Relaxed structures from a DFT study of C on N's site next to a vacancy of N in Si3N4 (P63/m)

They can include metastable forms, forms that only their symmetry keeps from distorting, and reference structures, such as a clean host or a free molecule. Many lattices were held, and may come from another functional. Learned potentials proposed many of the starting structures, and made any amorphous part.

A supercell with the defect (1 C, 46 N and 36 Si atoms, charge +2), relaxed in r2SCAN:
83
Lattice="3.8027 -6.5865 -5.8122 3.8027 6.5865 -5.8122 7.6055 0 5.8122" pbc="T T T"
N 6.217 -1.978 -9.448
N 9.944 -0.155 -9.438
N 6.601 2.181 -9.424
Si 5.389 -1.536 -7.99
Si 10.028 -1.169 -8.009
Si 7.4 2.668 -7.957
N 10.039 -0.212 -6.576
Si 5.098 1.117 -6.564
Si 9.849 1.529 -6.558
N 6.513 2.128 -6.56
Si 7.826 -2.638 -6.532
N 6.227 -1.98 -6.531
N 5.169 -4.642 -5.094
Si 3.582 -3.913 -5.074
N 11.406 -2.19 -5.119
N 8.627 -2.135 -5.091
Si 5.399 -1.527 -5.077
Si 12.993 -1.524 -5.093
Si 10.041 -1.124 -5.095
N 5.202 0.201 -5.084
N 12.852 0.2 -5.087
Si 7.333 2.069 -5.086
C 9.014 2.058 -5.085
N 4.759 4.423 -5.085
Si 5.658 5.812 -5.086
N 3.813 -2.204 -5.044
N 7.613 -4.359 -3.657
Si 6.023 -4.98 -3.622
N 10.384 -4.394 -3.636
Si 7.834 -2.635 -3.639
N 6.229 -1.962 -3.614
N 2.399 -0.224 -3.609
N 10.041 -0.203 -3.627
Si 5.094 1.123 -3.615
Si 12.816 1.134 -3.627
Si 9.845 1.526 -3.61
N 6.508 2.129 -3.612
N 3.754 2.184 -3.636
N 11.452 2.18 -3.594
Si 3.969 3.882 -3.6
N 7.613 4.388 -2.343
N 5.194 -4.575 -2.188
Si 11.184 -3.899 -2.178
N 8.667 -2.178 -2.198
N 11.414 -2.201 -2.164
Si 5.396 -1.512 -2.161
Si 2.43 -1.171 -2.156
Si 10.056 -1.145 -2.185
N 5.148 0.198 -2.158
N 12.8 0.177 -2.187
N 8.977 1.964 -2.162
Si 7.405 2.666 -2.216
N 4.82 4.408 -2.192
Si 9.193 5.083 -2.201
N 3.813 -2.198 -2.028
N 7.649 -4.401 -0.765
Si 7.908 -2.72 -0.757
N 6.348 -1.902 -0.753
Si 5.18 1.202 -0.755
Si 2.215 1.606 -0.756
N 6.583 2.2 -0.751
Si 11.575 3.876 -0.755
Si 9.01 -5.446 -0.725
N 10.396 -4.409 -0.72
N 2.332 -0.154 -0.738
N 10.013 -0.215 -0.715
Si 9.773 1.498 -0.712
N 3.808 2.225 -0.726
N 11.362 2.182 -0.707
N 10.016 4.616 -0.75
N 8.636 -2.173 0.728
Si 5.984 -1.246 0.725
Si 10.049 -1.155 0.736
N 5.236 0.237 0.724
N 8.938 1.937 0.734
Si 7.381 2.69 0.716
Si 7.902 -2.729 2.201
N 6.344 -1.909 2.203
Si 5.181 1.201 2.206
Si 9.771 1.501 2.178
N 5.206 0.211 3.618
N 8.965 1.987 3.622
N 8.659 -2.209 3.663

A supercell with the defect (1 C, 46 N and 36 Si atoms, charge +2), relaxed in HSE06:
83
Lattice="3.8027 -6.5865 -5.8122 3.8027 6.5865 -5.8122 7.6055 0 5.8122" pbc="T T T"
N 6.215 -1.978 -9.448
N 9.944 -0.153 -9.439
N 6.599 2.181 -9.424
Si 5.388 -1.538 -7.989
Si 10.028 -1.169 -8.01
Si 7.398 2.669 -7.957
N 10.039 -0.212 -6.579
Si 5.096 1.117 -6.563
Si 9.849 1.528 -6.559
N 6.512 2.126 -6.56
Si 7.827 -2.64 -6.532
N 6.226 -1.983 -6.532
N 5.166 -4.65 -5.093
Si 3.581 -3.914 -5.074
N 11.405 -2.189 -5.122
N 8.627 -2.135 -5.09
Si 5.4 -1.529 -5.077
Si 12.992 -1.525 -5.094
Si 10.041 -1.123 -5.096
N 5.206 0.201 -5.083
N 12.852 0.199 -5.087
Si 7.33 2.061 -5.086
C 9.011 2.051 -5.085
N 4.752 4.433 -5.085
Si 5.649 5.823 -5.087
N 3.812 -2.204 -5.043
N 7.614 -4.359 -3.658
Si 6.024 -4.979 -3.62
N 10.385 -4.392 -3.637
Si 7.836 -2.637 -3.639
N 6.228 -1.966 -3.615
N 2.401 -0.222 -3.61
N 10.041 -0.204 -3.628
Si 5.093 1.122 -3.613
Si 12.815 1.133 -3.626
Si 9.845 1.525 -3.608
N 6.508 2.126 -3.613
N 3.754 2.184 -3.636
N 11.453 2.18 -3.592
Si 3.968 3.883 -3.601
N 7.612 4.388 -2.347
N 5.193 -4.574 -2.187
Si 11.183 -3.898 -2.178
N 8.668 -2.178 -2.197
N 11.413 -2.201 -2.162
Si 5.395 -1.516 -2.162
Si 2.432 -1.169 -2.157
Si 10.057 -1.145 -2.185
N 5.149 0.195 -2.156
N 12.799 0.176 -2.185
N 8.977 1.965 -2.161
Si 7.405 2.667 -2.218
N 4.819 4.408 -2.192
Si 9.192 5.081 -2.202
N 3.813 -2.198 -2.027
N 7.649 -4.403 -0.766
Si 7.909 -2.722 -0.757
N 6.348 -1.905 -0.753
Si 5.183 1.201 -0.754
Si 2.216 1.607 -0.757
N 6.584 2.201 -0.753
Si 11.574 3.878 -0.754
N 10.014 4.615 -0.751
Si 9.009 -5.447 -0.725
N 10.394 -4.407 -0.72
N 2.334 -0.152 -0.738
N 10.014 -0.214 -0.715
Si 9.774 1.501 -0.712
N 3.81 2.224 -0.725
N 11.363 2.184 -0.705
N 8.632 -2.168 0.729
Si 5.997 -1.245 0.726
Si 10.05 -1.154 0.736
N 5.248 0.237 0.725
N 8.939 1.94 0.734
Si 7.381 2.692 0.715
Si 7.903 -2.73 2.203
N 6.345 -1.911 2.204
Si 5.183 1.201 2.206
Si 9.772 1.503 2.178
N 5.207 0.21 3.618
N 8.965 1.99 3.623
N 8.66 -2.207 3.664

A supercell with the defect (1 C, 46 N and 36 Si atoms, charge +2), relaxed in PBEsol:
83
Lattice="3.8027 -6.5865 -5.8122 3.8027 6.5865 -5.8122 7.6055 0 5.8122" pbc="T T T"
N 6.23 -1.988 -9.448
N 9.96 -0.139 -9.429
N 6.583 2.181 -9.425
Si 5.397 -1.556 -7.99
Si 10.041 -1.154 -8.004
Si 7.38 2.673 -7.958
N 10.038 -0.191 -6.571
Si 5.087 1.103 -6.565
Si 9.837 1.551 -6.554
N 6.493 2.132 -6.563
Si 7.846 -2.644 -6.533
N 6.235 -2.002 -6.532
N 5.15 -4.661 -5.095
Si 3.565 -3.916 -5.076
N 11.405 -2.189 -5.121
N 8.642 -2.132 -5.091
Si 5.409 -1.544 -5.079
Si 13 -1.54 -5.092
Si 10.05 -1.108 -5.094
N 5.212 0.188 -5.085
N 12.848 0.186 -5.087
Si 7.315 2.076 -5.085
C 9.006 2.11 -5.084
N 4.783 4.428 -5.084
Si 5.655 5.845 -5.086
N 3.815 -2.207 -5.043
N 7.614 -4.36 -3.661
Si 6.018 -4.966 -3.618
N 10.368 -4.403 -3.638
Si 7.853 -2.64 -3.64
N 6.239 -1.982 -3.618
N 2.412 -0.209 -3.612
N 10.04 -0.182 -3.63
Si 5.084 1.108 -3.614
Si 12.805 1.12 -3.627
Si 9.835 1.549 -3.611
N 6.488 2.134 -3.607
N 3.754 2.184 -3.638
N 11.452 2.18 -3.591
Si 3.992 3.881 -3.602
N 7.612 4.387 -2.34
N 5.181 -4.56 -2.187
Si 11.163 -3.898 -2.18
N 8.685 -2.175 -2.2
N 11.413 -2.201 -2.167
Si 5.403 -1.534 -2.166
Si 2.447 -1.156 -2.158
Si 10.068 -1.128 -2.188
N 5.142 0.178 -2.159
N 12.797 0.16 -2.187
N 8.967 1.977 -2.161
Si 7.386 2.67 -2.212
N 4.837 4.411 -2.191
Si 9.2 5.063 -2.195
N 3.815 -2.2 -2.024
N 7.646 -4.402 -0.768
Si 7.928 -2.723 -0.758
N 6.36 -1.917 -0.762
Si 5.171 1.18 -0.753
Si 2.211 1.621 -0.762
Si 11.598 3.876 -0.752
Si 8.996 -5.461 -0.726
N 10.376 -4.409 -0.721
N 10.026 -0.2 -0.716
N 2.348 -0.137 -0.745
Si 9.767 1.515 -0.712
N 3.811 2.223 -0.725
N 6.568 2.192 -0.748
N 11.363 2.184 -0.704
N 10.03 4.606 -0.745
N 8.646 -2.162 0.728
Si 5.979 -1.279 0.726
Si 10.061 -1.142 0.735
N 5.219 0.209 0.725
N 8.927 1.949 0.733
Si 7.363 2.692 0.717
Si 7.922 -2.731 2.203
N 6.356 -1.924 2.214
Si 5.168 1.179 2.204
Si 9.765 1.517 2.176
N 5.197 0.193 3.62
N 8.953 2 3.62
N 8.679 -2.204 3.664

A supercell with the defect (1 C, 46 N and 36 Si atoms, charge +2), relaxed in RPBE:
83
Lattice="3.8027 -6.5865 -5.8122 3.8027 6.5865 -5.8122 7.6055 0 5.8122" pbc="T T T"
N 6.231 -1.983 -9.449
N 9.965 -0.145 -9.431
N 6.587 2.18 -9.424
Si 5.397 -1.552 -7.991
Si 10.039 -1.156 -8.003
Si 7.384 2.672 -7.957
N 10.034 -0.193 -6.571
Si 5.092 1.106 -6.564
Si 9.836 1.549 -6.551
N 6.497 2.136 -6.561
Si 7.842 -2.641 -6.533
N 6.234 -1.997 -6.533
N 5.15 -4.668 -5.094
Si 3.568 -3.918 -5.075
N 11.405 -2.19 -5.122
N 8.637 -2.128 -5.091
Si 5.409 -1.54 -5.079
Si 13 -1.537 -5.092
Si 10.047 -1.11 -5.094
N 5.218 0.191 -5.085
N 12.853 0.188 -5.086
Si 7.321 2.074 -5.085
C 9.009 2.118 -5.084
N 4.789 4.423 -5.084
Si 5.654 5.843 -5.086
N 3.816 -2.208 -5.042
N 7.613 -4.359 -3.66
Si 6.018 -4.972 -3.617
N 10.371 -4.407 -3.639
Si 7.849 -2.638 -3.64
N 6.237 -1.976 -3.617
N 2.409 -0.212 -3.611
N 10.035 -0.183 -3.631
Si 5.089 1.112 -3.615
Si 12.808 1.123 -3.627
Si 9.834 1.548 -3.614
N 6.492 2.139 -3.609
N 3.755 2.185 -3.638
N 11.451 2.18 -3.592
Si 3.99 3.883 -3.602
N 7.613 4.387 -2.346
N 5.181 -4.569 -2.186
Si 11.166 -3.9 -2.181
N 8.679 -2.171 -2.2
N 11.413 -2.201 -2.17
Si 5.402 -1.529 -2.165
Si 2.445 -1.159 -2.158
Si 10.064 -1.129 -2.189
N 5.149 0.182 -2.16
N 12.804 0.164 -2.187
N 8.965 1.971 -2.162
Si 7.389 2.668 -2.213
N 4.833 4.415 -2.191
Si 9.199 5.067 -2.195
N 3.815 -2.199 -2.017
N 7.646 -4.402 -0.766
Si 7.923 -2.721 -0.758
N 6.355 -1.915 -0.76
Si 5.172 1.182 -0.752
Si 2.211 1.616 -0.761
Si 11.596 3.877 -0.752
Si 8.999 -5.458 -0.725
N 10.381 -4.411 -0.721
N 10.023 -0.203 -0.716
N 2.353 -0.143 -0.744
Si 9.768 1.511 -0.713
N 3.81 2.224 -0.725
N 6.571 2.189 -0.748
N 11.363 2.184 -0.704
N 10.03 4.61 -0.745
N 8.641 -2.161 0.728
Si 5.974 -1.276 0.726
Si 10.059 -1.145 0.734
N 5.21 0.207 0.725
N 8.927 1.941 0.733
Si 7.366 2.689 0.716
Si 7.917 -2.729 2.202
N 6.35 -1.923 2.212
Si 5.169 1.18 2.204
Si 9.766 1.512 2.176
N 5.201 0.196 3.62
N 8.952 1.991 3.62
N 8.673 -2.2 3.663
